Relaxed surfaces of NiFeGaO4 (P4122)

Miller indices refer to the conventional cell with roughly a = 5.9 Å, c = 8.3 Å. A slab's termination, or an adsorbate's site, needn't be the most stable one. Unless it was free, the lattice is the bulk crystal's, which may come from another functional.

A (114) slab (24 Fe, 24 Ga, 24 Ni and 96 O atoms), relaxed in r2SCAN:
168
Lattice="8.313 0 0 0 18.5767 0 0 0 26.293" pbc="T T F"
O 3.07 11.944 7.043
O 5.132 16.683 7.06
O 1.351 16.612 7.232
Ni 3.334 16.613 7.25
Ni 1.211 12.1 7.485
Ga 3.935 13.271 7.888
Fe 0.929 14.837 7.93
O 3.127 5.342 8.026
O 1.109 10.201 7.966
O 3.023 14.793 8.049
O 7.356 14.752 8.028
Fe 3.04 10.254 8.121
O 4.915 10.12 8.228
Ga 6.22 16.205 8.384
Ga 2.378 6.718 8.845
O 4.984 3.572 8.939
O 3.151 8.342 8.898
Fe 0.955 17.39 8.904
O 3.006 17.643 8.945
Fe 3.222 3.812 8.965
O 7.211 8.259 8.99
O 5.288 12.933 9.027
O 0.984 13.076 9.04
O 7.384 17.584 9.006
O 1.412 3.64 9.09
Ni 5.221 8.359 9.074
Ni 7.304 13.102 9.064
Ga 8.307 9.7 9.354
Ga 3.889 0.378 9.759
O 3.06 1.983 9.824
Fe 5.306 11.035 9.84
O 7.349 1.869 9.926
O 0.925 6.503 9.923
O 5.237 6.568 9.908
O 3.125 11.152 9.902
O 7.266 11.192 9.855
O 1.091 15.725 9.899
O 5.166 15.699 9.936
Ni 3.115 15.757 9.905
Ni 0.991 1.964 9.952
Fe 7.127 6.617 9.964
Ga 6.21 3.282 10.266
Ga 2.053 12.555 10.482
O 1.028 0.023 10.648
Fe 7.258 0.092 10.607
O 7.288 4.761 10.698
Ni 1.025 4.636 10.801
O 3.115 4.628 10.844
Ni 3.11 9.296 10.822
O 5.149 9.329 10.841
O 5.271 18.559 10.824
O 1.056 9.261 10.881
O 7.225 13.878 10.893
O 3.196 13.961 10.909
Fe 5.24 13.966 10.858
Ga 4.21 6.055 11.335
Ga 8.307 15.325 11.337
Fe 1.084 7.412 11.744
O 3.067 7.472 11.746
O 5.223 12.089 11.667
Ni 5.212 16.698 11.726
O 7.261 16.802 11.748
O 1.101 2.816 11.762
Fe 3.082 2.81 11.77
O 5.127 2.818 11.792
O 7.334 7.399 11.763
Ni 7.259 12.064 11.789
O 3.147 16.659 11.752
O 0.976 12.033 11.871
Ga 2.034 18.105 12.166
Ga 6.219 8.826 12.265
O 7.27 0.833 12.616
Ni 5.215 0.929 12.639
O 3.144 0.986 12.569
O 0.995 5.629 12.609
Ni 7.283 5.542 12.661
Fe 1.103 10.241 12.683
O 3.075 10.187 12.68
O 7.339 10.24 12.732
O 5.131 14.847 12.66
Fe 3.062 14.889 12.74
O 5.245 5.541 12.781
O 1.084 14.835 12.76
Ga 4.153 11.638 13.134
Ga 8.31 2.284 13.159
O 1.088 8.381 13.511
O 5.241 17.664 13.533
O 3.182 3.682 13.56
Fe 5.259 3.681 13.61
O 7.232 3.735 13.612
Ni 3.127 8.38 13.632
Fe 7.219 17.61 13.552
O 0.975 17.652 13.632
O 5.151 8.293 13.683
O 7.3 12.936 13.723
Ni 1.059 12.993 13.653
O 3.114 13.089 13.676
Ga 2.062 5.096 14.027
Ga 6.19 14.394 14.127
O 5.133 1.889 14.421
Ni 3.103 1.858 14.504
O 7.223 6.45 14.546
O 3.178 6.523 14.529
Fe 5.24 6.51 14.548
O 0.971 11.105 14.5
O 5.258 11.106 14.53
Fe 7.238 11.112 14.523
O 3.105 15.697 14.544
O 7.303 15.84 14.54
O 1.067 1.833 14.626
Ni 1.056 15.801 14.566
Ga 0.054 7.867 14.957
Ga 4.151 17.174 14.956
O 3.069 0.045 15.399
O 5.213 4.661 15.412
O 7.272 9.294 15.448
Fe 1.084 18.533 15.435
O 7.352 18.538 15.384
O 0.992 4.593 15.452
Ni 7.266 4.626 15.47
Ni 5.182 9.286 15.492
O 1.115 13.94 15.469
O 3.131 9.162 15.594
O 5.185 13.899 15.644
Fe 3.101 13.831 15.686
Ga 6.21 1.367 15.811
Ga 2.053 10.64 16.026
Fe 2.97 7.305 16.329
Ni 5.148 11.959 16.34
O 3.109 2.73 16.437
O 7.282 2.77 16.391
O 1.081 7.354 16.384
O 5.082 7.419 16.369
O 3.193 12.053 16.367
Ni 7.271 16.742 16.388
O 1.009 16.8 16.357
O 5.248 16.773 16.394
Fe 1.149 2.887 16.453
O 7.217 11.939 16.468
Ga 8.045 13.544 16.534
Ga 4.151 4.223 16.939
Ni 3.148 0.82 17.228
Ni 1.064 5.563 17.219
O 5.568 10.283 17.202
O 5.14 0.846 17.252
O 1.132 0.989 17.266
O 3.054 5.663 17.302
Fe 7.379 10.11 17.327
O 3.227 14.914 17.286
O 7.162 14.856 17.348
O 7.308 5.58 17.394
Ga 6.534 7.204 17.447
O 0.828 10.35 17.354
Fe 5.112 15.109 17.389
Ga 2.063 16.294 17.908
O 0.759 3.802 18.064
Fe 7.197 3.668 18.171
O 7.179 17.706 18.243
O 5.266 3.721 18.327
O 7.283 8.58 18.267
O 3.2 17.747 18.265
Ga 8.092 0.651 18.405
Fe 5.086 17.662 18.363
Ni 5.367 1.822 18.808
Ni 7.49 15.886 19.043
O 5.508 15.887 19.061
O 7.227 1.978 19.249
O 0.976 15.816 19.232

A (111) slab (24 Fe, 24 Ga, 24 Ni and 96 O atoms), relaxed in r2SCAN:
168
Lattice="8.313 0 0 0 18.5685 0 0 0 26.2993" pbc="T T F"
O 7.489 15.452 7.024
Ni 1.059 15.461 7.534
O 5.1 8.108 7.88
O 2.951 12.653 7.931
Ga 6.639 14.168 7.906
O 1.076 17.281 7.918
O 7.402 12.533 8.048
O 7.203 3.489 8.053
Ni 7.416 17.198 8.071
O 1.328 7.932 8.199
Ni 3.319 7.965 8.187
Ni 1.019 12.587 8.195
O 5.44 17.326 8.227
O 7.239 0.529 8.923
Ga 8.028 2.153 8.861
Ga 3.784 11.356 8.861
Fe 3.089 14.413 8.882
O 5.141 14.433 8.902
O 3.249 0.581 9.004
Fe 7.131 5.016 9.025
O 5.375 5.125 9.012
O 7.377 9.744 9.048
O 2.957 9.778 8.987
O 1.042 14.342 9.042
Fe 5.197 0.416 9.077
O 0.64 5.101 9.09
Fe 0.947 9.517 9.103
Ga 6.162 8.296 9.285
Ga 2.121 17.702 9.348
Fe 7.208 11.505 9.748
Fe 1.081 6.811 9.784
O 7.278 6.838 9.801
O 0.993 11.515 9.842
O 3.199 16.188 9.781
Fe 5.232 16.268 9.845
O 5.123 2.195 9.934
O 1.182 2.351 9.906
O 3.09 6.931 9.914
O 5.233 11.627 9.893
O 7.267 16.246 9.881
Fe 3.188 2.224 10.011
Ga 4.218 5.535 10.347
Ga 8.287 14.832 10.505
O 3.127 13.453 10.744
O 3.125 4.058 10.796
Ni 1.042 4.188 10.834
O 1.05 8.708 10.848
O 7.225 13.342 10.823
Ni 5.175 13.468 10.82
O 5.24 18.059 10.828
Ni 7.305 18.095 10.796
O 7.29 4.159 10.875
Ni 3.096 8.774 10.852
O 5.156 8.795 10.86
O 1.041 18.091 10.853
Ga 6.178 2.767 11.345
Ga 2.032 12.07 11.331
O 5.179 15.323 11.648
Ni 1.052 1.381 11.73
O 1.005 6.017 11.698
Ni 7.28 6.026 11.746
Ni 5.181 10.657 11.738
O 7.238 10.741 11.712
Ni 3.139 15.283 11.715
O 7.313 1.332 11.772
O 3.104 1.435 11.802
O 3.12 10.618 11.792
O 5.219 6.028 11.864
O 1.096 15.325 11.861
Ga 8.276 9.277 12.247
Ga 4.168 18.533 12.28
O 1.115 3.216 12.636
Fe 5.242 7.896 12.583
O 5.214 12.505 12.628
Fe 1.113 17.171 12.622
O 7.217 7.842 12.722
O 3.175 7.944 12.737
Fe 7.197 12.499 12.69
O 0.942 12.574 12.745
O 3.085 17.106 12.681
O 7.339 17.206 12.676
Fe 3.07 3.284 12.751
O 5.106 3.29 12.775
Ga 2.044 6.504 13.148
Ga 6.2 15.764 13.152
O 0.95 0.41 13.525
Fe 7.226 0.415 13.549
O 3.182 5.062 13.623
O 7.242 5.163 13.618
O 5.098 9.694 13.555
Fe 3.04 9.769 13.609
O 7.331 14.325 13.563
O 3.061 14.426 13.578
O 5.271 0.484 13.664
Fe 5.27 5.097 13.678
O 1.057 9.763 13.672
Fe 1.086 14.372 13.716
Ga 0.012 3.735 14.02
Ga 4.12 12.992 14.053
O 5.252 6.944 14.439
O 1.062 16.24 14.435
O 7.261 2.264 14.498
O 3.156 2.367 14.527
O 7.276 11.65 14.508
Ni 5.208 2.319 14.57
Ni 7.296 6.985 14.585
O 3.082 11.527 14.588
Ni 1.024 11.612 14.562
Ni 3.124 16.242 14.554
O 5.161 16.251 14.602
O 1.023 6.945 14.651
Ga 2.021 0.932 14.955
Ga 6.189 10.198 14.969
O 5.198 4.177 15.446
O 1 13.473 15.44
Ni 7.253 13.494 15.447
O 3.133 18.109 15.425
O 1.083 4.21 15.472
Ni 3.148 4.173 15.504
Ni 1.019 8.8 15.48
O 3.069 8.926 15.477
O 5.207 13.56 15.452
Ni 5.198 18.081 15.466
O 7.282 18.21 15.504
O 7.283 8.816 15.556
Ga 4.13 7.437 15.795
Ga 0.061 16.733 15.953
Fe 7.345 1.476 16.289
O 5.338 1.349 16.394
O 0.966 1.505 16.366
O 3.111 6.022 16.419
O 1.076 10.642 16.407
O 7.246 15.337 16.386
Fe 1.076 6 16.455
O 7.355 6.081 16.518
O 5.15 10.753 16.458
O 3.122 15.43 16.499
Fe 5.237 15.457 16.516
Fe 3.052 10.763 16.551
Ga 6.278 4.567 16.952
Ga 2.005 13.972 17.015
Fe 1.041 3.284 17.222
Fe 5.103 12.751 17.197
O 4.796 17.168 17.21
O 7.405 3.119 17.296
O 5.199 7.926 17.258
O 3.22 12.525 17.252
O 7.113 12.49 17.313
O 1.219 17.143 17.288
Fe 2.975 17.252 17.274
Ga 3.871 1.547 17.439
O 3.083 3.171 17.376
O 0.984 7.836 17.397
Fe 7.245 7.856 17.417
Ga 7.94 10.912 17.438
O 1.284 4.943 18.073
Ni 5.176 9.682 18.105
O 5.485 14.336 18.1
Ni 7.475 14.304 18.112
O 3.047 0.211 18.247
Ni 3.26 5.07 18.229
O 3.246 9.735 18.252
O 5.233 4.988 18.382
Ga 2.482 8.101 18.393
O 7.107 9.615 18.369
O 0.943 14.159 18.42
Ni 5.216 6.808 18.766
O 3.333 6.817 19.275

A (310) slab (24 Fe, 24 Ga, 24 Ni and 96 O atoms), relaxed in r2SCAN:
168
Lattice="8.3029 0 0 0 18.5866 0 0 0 26.34" pbc="T T F"
O 0.084 10.589 6.958
O 2.002 15.136 7.025
O 6.549 15.145 7.248
Ni 0.205 15.156 7.243
Ga 0.85 11.851 7.866
O 0.063 4.074 7.951
O 6.376 8.608 7.991
Fe 8.148 9.046 8.005
O 4.254 13.298 8.078
Fe 6.152 13.551 8.102
O 1.777 8.702 8.186
O 8.243 13.393 8.157
Ni 1.891 4.002 8.378
Ga 3.107 14.775 8.367
Ga 7.521 5.396 8.818
O 2.047 2.239 8.873
Ni 0.024 2.333 8.993
O 0.105 6.931 8.971
O 4.041 6.898 8.996
O 2.221 11.61 9.046
O 6.172 11.714 8.989
O 4.215 16.136 8.992
Ni 6.187 16.105 8.952
O 8.247 16.199 8.958
O 6.39 2.209 9.095
Fe 2.151 7.166 9.077
Fe 4.269 11.645 9.098
Ga 5.205 8.321 9.312
O 4.147 9.816 9.83
Ga 0.742 17.533 9.834
O 8.206 0.521 9.903
O 2.112 5.173 9.853
Ni 2.072 9.748 9.894
O 0.009 9.754 9.889
Fe 0.052 14.393 9.943
O 6.313 14.378 9.939
O 4.208 0.393 9.964
Fe 6.087 0.642 10.002
O 6.143 5.084 9.956
Ni 4.12 5.213 9.957
O 2.031 14.31 9.965
Ga 3.105 1.838 10.317
Ga 7.217 11.146 10.394
Fe 4.153 17.116 10.605
O 6.215 17.257 10.674
O 0.005 3.242 10.832
Ni 6.207 3.232 10.82
O 4.143 3.328 10.822
Ni 8.278 7.913 10.806
O 2.021 7.927 10.877
O 6.222 7.863 10.882
Fe 2.08 12.518 10.912
O 4.119 12.503 10.877
O 0.065 12.578 10.861
O 2.154 17.177 10.883
Ga 1.071 4.683 11.345
Ga 5.182 13.968 11.367
Fe 6.227 6.11 11.719
O 2.125 10.721 11.725
O 0.033 15.315 11.712
O 2.017 1.335 11.792
O 6.282 1.413 11.797
Fe 0.031 1.489 11.786
O 4.197 5.966 11.826
O 8.244 6.09 11.804
Ni 4.152 10.652 11.774
Ni 2.104 15.311 11.774
O 4.141 15.43 11.775
O 6.185 10.68 11.869
Ga 7.227 16.742 12.206
Ga 3.105 7.425 12.276
O 6.162 4.243 12.63
O 0.069 18.184 12.614
Fe 4.173 4.082 12.676
Ni 6.22 8.817 12.695
O 8.259 8.776 12.699
Ni 0.013 13.475 12.728
O 2.064 13.467 12.667
O 4.114 18.064 12.65
O 2.144 4.19 12.77
O 4.178 8.863 12.759
O 6.262 13.443 12.777
Fe 2.14 18.097 12.76
Ga 1.013 10.24 13.123
Ga 5.164 0.904 13.217
O 0.027 2.281 13.581
Ni 2.069 2.326 13.645
O 4.108 2.367 13.641
O 6.295 6.953 13.57
Fe 6.292 11.633 13.58
O 2.11 16.288 13.563
Ni 4.164 16.256 13.612
O 2.011 6.901 13.709
Fe 0.022 7.061 13.664
O 4.221 11.546 13.725
O 8.266 11.666 13.689
O 6.216 16.264 13.672
Ga 7.256 3.719 14.064
Ga 3.076 12.989 14.133
O 2.034 0.464 14.471
O 4.093 5.054 14.535
O 0.046 5.177 14.514
O 2.131 9.731 14.543
O 6.169 9.809 14.548
O 6.276 0.423 14.615
Ni 0.001 0.491 14.566
Fe 2.075 5.033 14.621
Fe 4.183 9.655 14.553
O 8.293 14.3 14.565
O 4.185 14.415 14.627
Ni 6.256 14.419 14.566
Ga 5.223 6.461 14.994
Ga 1.031 15.762 14.973
Fe 6.231 17.212 15.428
Ni 4.127 3.231 15.534
O 6.173 3.217 15.463
O 2.07 3.28 15.458
O 8.294 7.815 15.518
Ni 2.056 7.912 15.519
O 4.157 7.902 15.507
O 6.305 12.553 15.457
O 4.217 17.153 15.479
O 8.27 17.227 15.463
O 2.064 12.473 15.665
Fe 0.002 12.614 15.735
Ga 3.065 18.584 15.946
Ga 7.256 9.305 16.023
Fe 1.936 10.502 16.338
Ni 6.223 1.396 16.446
Ni 8.272 5.93 16.383
O 1.992 6.059 16.383
O 4.055 10.623 16.437
O 0.057 10.751 16.375
Fe 4.204 15.337 16.397
O 2.161 15.353 16.401
O 6.183 15.421 16.375
O 8.299 1.327 16.51
O 4.16 1.39 16.451
O 6.264 5.97 16.487
Ga 4.894 12.197 16.506
Ga 1.053 2.823 17.028
O 2.238 8.934 17.245
Fe 0.118 18.085 17.242
Fe 6.303 3.978 17.263
O 8.192 4.246 17.344
Ni 4.175 8.81 17.347
O 0.064 13.594 17.348
O 6.373 18.12 17.294
O 4.257 4.212 17.368
O 4.096 13.532 17.381
Ni 2.037 13.625 17.388
O 2.02 18.016 17.351
Ga 3.37 5.748 17.522
O 6.198 8.904 17.467
Ni 6.043 7.142 17.962
Ga 7.259 14.954 17.973
O 5.928 2.442 18.154
Fe 2.001 16.179 18.238
O 4.092 16.337 18.183
Fe 3.996 2.098 18.335
O 2.224 2.536 18.349
O 0.102 16.432 18.262
O 4.215 7.07 18.388
Ga 5.001 17.88 18.473
O 2.398 14.585 19.092
Ni 4.357 14.573 19.097
O 6.154 14.59 19.314
O 4.235 0.555 19.382

A (110) slab (16 Fe, 16 Ga, 16 Ni and 64 O atoms), relaxed in r2SCAN:
112
Lattice="8.3029 0 0 0 8.313 0 0 0 30.7766" pbc="T T F"
O 6.371 2.929 8.018
O 2.018 3.206 8.034
O 0.057 5.106 8.033
O 4.008 5.383 8.017
O 4.264 0.98 8.088
O 6.115 7.333 8.088
Fe 6.254 0.935 8.232
O 8.129 1.161 8.24
Ni 0.076 3.147 8.195
Ni 1.999 5.165 8.195
O 2.249 7.152 8.24
Fe 4.124 7.378 8.231
Ga 5.19 4.157 8.419
Ga 3.02 2.045 8.986
Ga 7.359 6.269 8.985
O 4.248 3.213 10.004
O 6.131 5.1 10.004
Fe 0.062 1.056 10.143
Fe 2.014 7.257 10.144
O 2.053 0.991 10.203
O 6.28 1.029 10.223
O 8.297 3.064 10.229
O 2.081 5.249 10.229
O 0.023 7.323 10.203
O 4.099 7.284 10.223
Ni 6.335 3.004 10.307
Ni 4.043 5.309 10.307
Ga 5.189 0 11.303
Ga 1.038 4.157 11.268
O 0.029 1.004 12.205
Fe 6.236 5.226 12.25
O 2.047 7.309 12.205
Ni 2.073 1.036 12.271
O 4.13 1.126 12.304
O 2.156 3.102 12.324
Fe 4.143 3.087 12.25
O 6.171 3.189 12.276
O 4.207 5.124 12.277
O 8.223 5.211 12.325
O 6.248 7.187 12.304
Ni 0.002 7.277 12.271
Ga 7.293 2.059 13.308
Ga 3.086 6.254 13.308
O 2.103 1.086 14.327
O 4.107 3.102 14.292
O 6.272 5.212 14.292
O 8.276 7.227 14.327
Ni 4.155 1.045 14.351
O 6.213 1.007 14.402
Fe 2.079 3.062 14.389
O 0.063 3.182 14.359
O 2.013 5.131 14.359
Fe 8.299 5.251 14.389
O 4.166 7.306 14.402
Ni 6.224 7.268 14.351
Ga 1.038 0 15.385
Ga 5.189 4.156 15.392
O 4.214 0.975 16.417
Fe 6.23 1.094 16.388
Ni 0.003 3.112 16.425
O 2.061 3.149 16.375
O 6.254 3.071 16.45
O 0.015 5.164 16.375
Ni 2.072 5.201 16.425
O 4.124 5.242 16.45
Fe 4.148 7.219 16.388
O 6.164 7.338 16.417
O 8.258 1.055 16.485
O 2.12 7.258 16.484
Ga 3.142 2.098 17.469
Ga 7.237 6.215 17.469
O 2.02 0.968 18.5
O 6.307 1.054 18.452
Fe 8.294 1.069 18.527
O 8.282 3.03 18.472
Ni 6.225 3.121 18.506
Ni 4.154 5.192 18.506
O 2.097 5.283 18.472
Fe 2.085 7.244 18.527
O 0.056 7.345 18.5
O 4.072 7.259 18.452
O 4.181 3.153 18.572
O 6.198 5.16 18.572
Ga 5.189 0 19.509
Ga 1.038 4.157 19.474
O 4.145 1.093 20.548
Ni 2.184 1.153 20.47
O 6.233 7.22 20.548
Ni 8.194 7.161 20.47
O 2.129 3.127 20.554
Fe 4.213 3.101 20.633
O 6.204 3.166 20.573
O 4.175 5.147 20.573
Fe 6.166 5.212 20.633
O 8.25 5.186 20.554
O 0.096 0.943 20.773
O 1.98 7.369 20.773
Ga 7.172 2.112 21.791
Ga 3.208 6.201 21.791
Ga 1.039 8.312 22.358
O 3.978 2.995 22.536
Fe 2.103 3.222 22.545
Fe 8.275 5.092 22.545
O 6.4 5.318 22.536
Ni 4.227 1.009 22.582
Ni 6.151 7.304 22.582
O 6.17 0.95 22.743
O 0.112 3.177 22.688
O 1.964 5.136 22.688
O 4.208 7.363 22.743
O 2.22 1.227 22.759
O 8.159 7.086 22.76

A (114) slab (24 Fe, 24 Ga, 24 Ni and 96 O atoms), relaxed in r2SCAN:
168
Lattice="8.313 0 0 0 18.5767 0 0 0 25.2894" pbc="T T F"
O 5.554 12.643 6.747
O 5.363 6.323 7.427
O 1.15 15.67 7.432
O 7.459 1.743 7.486
O 3.117 11.066 7.458
O 3.006 1.741 7.552
O 0.675 6.439 7.61
Fe 5.026 11.186 7.622
O 4.898 15.725 7.613
Ni 1.085 1.768 7.699
Fe 7.126 6.43 7.707
Ni 2.943 15.689 7.662
Fe 5.418 14.003 8.06
Ga 3.712 0.25 8.262
Ga 6.557 3.022 8.343
O 5.226 9.423 8.298
Ga 2.26 12.389 8.277
O 3.059 4.633 8.434
O 0.962 0.04 8.513
O 7.375 4.606 8.485
Ni 1.093 4.729 8.528
Ni 3.204 9.327 8.466
O 3.214 13.902 8.519
O 5.467 18.557 8.522
Fe 7.396 0.028 8.566
O 1.213 9.223 8.578
O 7.233 13.975 8.624
Ga 4.204 6.044 8.785
Ga 0.122 15.317 8.848
O 3.197 17.152 9.033
Fe 3.104 2.939 9.222
Fe 1.126 7.435 9.197
O 3.14 7.47 9.303
Ni 5.287 16.642 9.341
O 5.142 2.741 9.436
O 1.102 2.848 9.361
O 7.28 7.421 9.393
O 0.929 12.047 9.436
O 5.219 12.12 9.362
O 7.333 16.807 9.417
Ni 7.224 12.238 9.459
Ga 6.214 8.902 9.745
Ga 1.926 18.121 10.019
O 3.193 0.971 10.195
Fe 1.055 10.152 10.226
O 7.312 0.906 10.341
O 1.014 5.642 10.283
O 3.088 10.21 10.292
O 7.329 10.313 10.297
Fe 3.188 14.714 10.338
O 5.092 14.906 10.313
Ni 5.29 0.913 10.429
O 5.232 5.516 10.351
Ni 7.305 5.594 10.355
O 1.212 14.909 10.366
Ga 4.212 11.581 10.818
Ga 0.076 2.353 10.859
O 3.213 3.651 11.171
O 1.07 8.361 11.154
Ni 3.117 8.368 11.186
O 5.17 8.362 11.221
O 5.259 17.652 11.235
Fe 5.237 3.709 11.29
O 7.244 3.749 11.26
Ni 1.044 13.018 11.25
O 3.108 13.021 11.292
O 7.306 12.965 11.32
Fe 7.198 17.537 11.327
O 0.94 17.632 11.431
Ga 2.118 5.115 11.667
Ga 6.197 14.401 11.725
Fe 5.252 6.59 12.021
O 0.967 11.126 12.096
Fe 7.27 11.147 12.118
O 3.11 15.722 12.141
Ni 3.163 1.839 12.155
O 5.208 1.916 12.175
O 3.205 6.537 12.193
O 7.233 6.46 12.203
O 5.29 11.131 12.234
Ni 1.06 15.754 12.214
O 7.307 15.823 12.218
O 1.121 1.803 12.268
Ga 0.023 7.91 12.609
Ga 4.179 17.155 12.682
O 5.278 4.685 13.022
O 3.076 0.028 13.087
O 1.051 4.572 13.115
Ni 7.32 4.649 13.135
O 3.15 9.241 13.073
Ni 5.216 9.31 13.077
O 7.266 9.342 13.15
O 1.134 13.933 13.056
O 7.362 18.527 13.097
Fe 3.113 13.918 13.172
O 5.124 13.938 13.195
Fe 1.096 18.474 13.269
Ga 6.275 1.372 13.623
Ga 2.04 10.664 13.566
O 5.096 7.433 13.859
O 3.087 2.739 14.03
Fe 1.081 2.779 14.001
Fe 3.042 7.528 13.964
Ni 5.201 12.046 14.04
O 7.264 12.043 13.999
O 3.149 12.099 13.971
O 7.37 2.836 14.12
O 1.103 7.412 14.056
O 1.014 16.702 14.07
O 5.226 16.704 14.136
Ni 7.274 16.697 14.105
Ga 4.232 4.135 14.431
Ga 0.055 13.483 14.473
Ni 3.149 0.894 14.936
O 1.076 0.971 14.94
Ni 1.134 5.575 14.861
O 3.156 5.581 14.95
O 5.368 10.155 14.925
O 5.17 0.846 15.007
O 0.935 10.159 14.978
Fe 7.344 10.35 14.953
O 3.172 14.751 14.994
O 7.244 14.855 14.999
O 7.349 5.517 15.096
Fe 5.211 14.913 15.065
Ga 6.082 6.944 15.271
Ga 2.057 16.162 15.545
Ni 3.067 12.826 15.832
O 5.258 3.64 15.929
O 0.986 3.746 15.855
O 3.176 8.258 15.873
Ni 1.13 8.422 15.95
O 1.063 12.944 15.929
O 5.085 13.017 15.855
O 3.124 17.644 15.898
O 7.296 17.594 15.987
Fe 7.261 3.549 16.068
Fe 5.282 17.63 16.094
O 7.353 7.914 16.257
Ga 4.278 9.747 16.443
Ga 0.048 0.443 16.506
Fe 3.239 6.46 16.724
O 3.076 11.089 16.667
O 5.369 15.842 16.713
Ni 5.25 1.758 16.763
O 3.219 1.882 16.806
O 5.118 6.448 16.778
O 1.31 6.507 16.768
O 7.37 11.162 16.772
Ni 7.361 15.737 16.824
O 7.216 1.854 16.857
Ga 2.401 3.465 16.948
Ga 7.869 6.239 17.029
Ga 6.416 12.676 17.014
O 1.069 15.642 16.993
Fe 1.261 11.061 17.231
Fe 2.97 0.058 17.584
Ni 5.242 4.72 17.591
Ni 7.099 9.376 17.629
O 4.831 0.049 17.681
O 7.163 4.748 17.738
O 0.741 9.339 17.678
Fe 0.869 13.879 17.669
O 3.302 4.744 17.804
O 7.273 13.999 17.832
O 1.207 0.165 17.864
O 5.306 9.394 17.859
O 1.398 12.421 18.543

A (310) slab (24 Fe, 24 Ga, 24 Ni and 96 O atoms), relaxed in r2SCAN:
168
Lattice="8.3029 0 0 0 18.5866 0 0 0 26.3058" pbc="T T F"
O 4.087 8.746 6.97
O 6.085 13.446 7.114
Fe 4.321 13.419 7.334
O 2.426 13.525 7.269
Fe 2.26 8.63 7.53
O 2.065 6.832 7.912
Ga 4.939 10.023 7.868
Ni 4.096 6.929 8.04
O 0.078 11.552 8.002
O 4.078 11.601 8.043
O 4.178 2.083 8.053
Ni 2.004 11.723 8.106
O 6.033 6.819 8.178
Ga 7.294 12.98 8.406
Ga 3.41 3.451 8.875
O 2.034 9.856 8.942
O 6.033 0.334 8.995
Fe 4.292 0.578 9.038
O 8.222 5.01 9.008
O 4.176 5.089 8.958
O 6.303 9.721 8.985
Ni 0.003 9.901 8.983
Fe 1.93 14.265 8.975
O 0.073 14.374 8.978
O 4.115 14.448 8.997
O 2.437 0.422 9.149
Ni 6.243 5.104 9.062
Ga 1.009 6.435 9.367
Fe 6.294 7.819 9.712
O 8.286 7.971 9.847
Ga 4.97 15.801 9.805
O 4.071 17.344 9.831
O 1.947 3.197 9.917
O 6.279 3.315 9.915
O 4.168 7.863 9.869
Ni 4.163 12.547 9.93
O 2.147 12.553 9.923
O 0.104 17.199 9.911
Fe 8.165 3.398 10.009
O 6.205 12.532 9.96
Ni 2.011 17.29 9.999
Ga 7.27 18.554 10.306
Ga 3.086 9.294 10.419
O 0.029 1.496 10.73
Ni 0.017 15.401 10.726
O 2.101 15.368 10.665
Fe 2.017 1.328 10.809
Fe 4.134 6.017 10.806
O 6.145 6.093 10.845
Ni 6.235 10.68 10.827
O 4.125 1.433 10.867
O 2.124 6.054 10.857
O 8.279 10.636 10.86
O 4.182 10.731 10.865
O 6.293 15.327 10.9
Ga 1.034 12.083 11.337
Ga 5.253 2.83 11.355
Ni 2.064 4.183 11.741
O 4.114 4.258 11.731
O 6.282 8.814 11.656
Fe 6.269 13.459 11.68
O 0.015 4.151 11.798
O 1.988 8.782 11.808
Fe 8.26 8.861 11.752
O 4.223 13.432 11.772
O 8.265 13.534 11.797
O 6.203 18.132 11.837
O 2.125 18.169 11.787
Ni 4.157 18.178 11.773
Ga 3.084 14.876 12.198
Ga 7.234 5.589 12.281
O 2.029 2.318 12.584
O 4.089 6.939 12.627
O 0.056 7.04 12.649
Ni 0.007 2.31 12.698
Fe 2.074 6.939 12.738
Fe 4.151 11.545 12.704
O 6.169 11.66 12.664
O 8.3 16.207 12.687
O 4.166 16.32 12.686
Ni 6.244 16.278 12.695
O 6.282 2.297 12.782
O 2.142 11.623 12.766
Ga 5.195 8.368 13.108
Ga 1.044 17.648 13.198
O 2.13 5.132 13.524
O 6.294 14.392 13.54
Fe 6.226 0.49 13.568
Ni 4.159 5.119 13.608
O 0.015 9.695 13.62
Ni 2.092 9.737 13.611
O 4.148 9.808 13.619
O 2.018 14.356 13.641
Fe 0 14.47 13.601
O 4.207 0.389 13.657
O 8.241 0.49 13.679
O 6.18 5.111 13.722
Ga 3.082 1.84 14.025
Ga 7.235 11.14 14.108
O 4.167 3.278 14.508
Ni 0.006 7.837 14.533
O 6.276 7.847 14.519
O 2.052 7.883 14.469
O 4.114 12.482 14.509
O 0.072 12.583 14.534
O 6.14 17.233 14.498
Ni 6.216 3.246 14.565
O 8.265 3.171 14.575
Fe 2.117 12.556 14.626
Fe 4.108 17.155 14.554
O 2.131 17.201 14.65
Ga 1.102 4.599 14.951
Ga 5.185 13.933 14.969
O 6.275 1.375 15.449
O 8.277 5.996 15.439
O 2.141 10.689 15.406
O 0.03 15.284 15.44
O 4.128 15.38 15.446
O 1.994 1.336 15.461
Fe 8.286 1.412 15.5
Fe 6.169 6.101 15.497
Ni 2.084 15.335 15.478
O 4.18 5.933 15.576
Ni 4.168 10.614 15.58
O 6.252 10.647 15.641
Ga 7.237 16.721 15.887
Ga 3.119 7.461 16
Fe 4.014 4.031 16.297
Ni 6.162 8.726 16.307
O 2.054 13.484 16.346
O 2.127 4.114 16.391
O 6.098 4.232 16.389
O 4.256 8.816 16.395
Ni 0.012 13.468 16.376
O 6.298 13.462 16.382
O 0.016 18.152 16.437
O 8.222 8.672 16.475
Ga 0.819 10.215 16.501
O 4.134 18.044 16.459
Fe 2.143 18.196 16.593
Ga 5.161 0.994 16.938
Ni 2.092 2.325 17.244
O 6.589 7.007 17.157
O 0.024 2.34 17.348
O 4.07 2.419 17.297
Fe 0.141 6.851 17.268
O 1.882 7.095 17.311
O 4.224 11.641 17.328
O 8.266 11.567 17.309
Fe 6.081 11.75 17.33
Ni 4.154 16.114 17.323
O 2.151 16.295 17.32
Ga 7.561 3.978 17.431
O 6.186 16.16 17.364
Ga 3.143 13.036 17.899
O 1.881 0.609 18.128
Ni 6.156 14.292 18.2
Ni 8.247 0.499 18.266
O 0.026 5.346 18.253
O 8.229 14.415 18.263
O 4.23 14.463 18.303
O 6.216 0.596 18.394
Ga 0.788 15.992 18.438
Fe 6.411 17.385 18.776
O 6.577 12.49 19.037
Fe 0.17 12.596 18.971
O 1.933 12.569 19.192
O 8.238 17.27 19.336
